Relaxed surfaces of InCuTe2 (Pmc21)

Miller indices refer to the conventional cell with roughly a = 4.4 Å, b = 7.6 Å, c = 7.2 Å. A slab's termination, or an adsorbate's site, needn't be the most stable one. Unless it was free, the lattice is the bulk crystal's, which may come from another functional.

A (010) slab (4 Cu, 4 In and 8 Te atoms), relaxed in r2SCAN+rVV10:
16
Lattice="4.3741 0 0 0 7.2143 0 0 0 27.2516" pbc="T T F"
Te 2.187 4.6 7.081
Cu 2.187 6.923 7.981
Te 0 0.871 8.4
In 0 3.718 8.583
In 0 0.047 11.093
Te 0 4.455 11.287
Cu 2.187 3.654 12.356
Te 2.187 1.086 12.525
Te 2.187 4.693 14.727
Cu 2.187 0.047 14.895
Te 0 0.848 15.965
In 0 3.654 16.159
In 0 0.111 18.669
Te 0 4.479 18.852
Cu 2.187 3.316 19.271
Te 2.187 0.993 20.171

A (120) slab (8 Cu, 8 In and 16 Te atoms), relaxed in r2SCAN+rVV10:
32
Lattice="7.2143 0 0 0 11.5625 0 0 0 25.1068" pbc="T T F"
Te 0.827 8.228 7.169
Te 4.688 5.629 7.734
In 3.389 8.008 8.111
Cu 7.039 6.278 8.376
Te 0.923 1.104 8.455
In 0.175 10.135 9.167
Cu 3.2 0.766 9.349
Te 4.522 10.171 9.336
Te 0.874 4.764 10.087
In 3.691 4.899 10.289
Cu 0.136 2.316 10.547
Te 4.741 2.322 10.588
Cu 3.675 9.093 11.522
Te 1.105 9.248 11.686
In 0.07 6.651 12.005
Te 4.477 6.756 12.236
Te 0.87 1.497 12.871
In 3.677 1.602 13.101
Te 4.712 10.567 13.421
Cu 0.068 10.723 13.585
Te 1.134 5.931 14.518
Cu 3.743 5.938 14.56
In 0.084 3.354 14.818
Te 4.481 3.489 15.02
Cu 6.807 7.487 15.758
Te 0.914 9.645 15.77
In 3.782 9.681 15.94
Cu 3.432 1.975 16.731
Te 4.53 7.149 16.652
In 6.996 0.245 16.995
Te 1.081 2.624 17.373
Te 4.434 0.025 17.938
